Relaxed structures from a DFT study of a free-standing 0.5 nm thick (100) film of NbP (I41md); 3 atomic layers

They can include metastable forms, forms that only their symmetry keeps from distorting, and reference structures, such as a clean host or a free molecule. Many lattices were held, and may come from another functional.

A bulk crystal (NbP), relaxed in r2SCAN with the lattice free:
{"group": "I4_1md", "cell": {"a": 3.35, "c": 11.474}, "sites": [["Nb", "4a", 0, 0, 0.7505], ["P", "4a", 0, 0, 0.3335]]}

A bulk crystal (NbP), relaxed in PBEsol with the lattice free:
{"group": "I4_1md", "cell": {"a": 3.331, "c": 11.306}, "sites": [["Nb", "4a", 0, 0, 0.7509], ["P", "4a", 0, 0, 0.3331]]}

A bulk crystal (NbP), relaxed in RPBE with the lattice free:
{"group": "I4_1md", "cell": {"a": 3.37, "c": 11.5}, "sites": [["Nb", "4a", 0, 0, 0.7507], ["P", "4a", 0, 0, 0.3333]]}

A film (6 Nb and 6 P atoms), relaxed in PBEsol:
12
Lattice="3.3501 0 0 0 11.4742 0 0 0 18.4" pbc="T T F"
Nb 1.675 2.783 7.594
P 0 4.603 7.572
Nb 0 0.215 7.65
P 1.675 7.589 7.675
P 0 2.024 9.2
Nb 1.675 5.628 9.2
Nb 0 8.634 9.2
P 1.675 10.659 9.2
Nb 0 0.215 10.75
P 1.675 7.589 10.725
Nb 1.675 2.783 10.806
P 0 4.603 10.828

A film (6 Nb and 6 P atoms), relaxed in r2SCAN:
12
Lattice="3.3501 0 0 0 11.4742 0 0 0 18.4" pbc="T T F"
P 0 4.601 7.539
Nb 0 0.23 7.614
Nb 1.675 2.772 7.575
P 1.675 7.587 7.646
P 0 2.008 9.2
Nb 1.675 5.642 9.2
Nb 0 8.631 9.2
P 1.675 10.665 9.2
Nb 0 0.23 10.786
Nb 1.675 2.772 10.825
P 1.675 7.587 10.754
P 0 4.601 10.861

A film (6 Nb and 6 P atoms, net moment 1.2 μB), relaxed in r2SCAN:
12
Lattice="3.3501 0 0 0 11.4742 0 0 0 18.4" pbc="T T F"
P 0 4.61 7.537
Nb 0 0.205 7.584
Nb 1.675 2.793 7.595
P 1.675 7.595 7.643
P 0 1.966 9.2
Nb 1.675 5.647 9.2
Nb 0 8.638 9.2
P 1.675 10.668 9.2
Nb 0 0.205 10.816
Nb 1.675 2.793 10.805
P 1.675 7.595 10.757
P 0 4.61 10.863
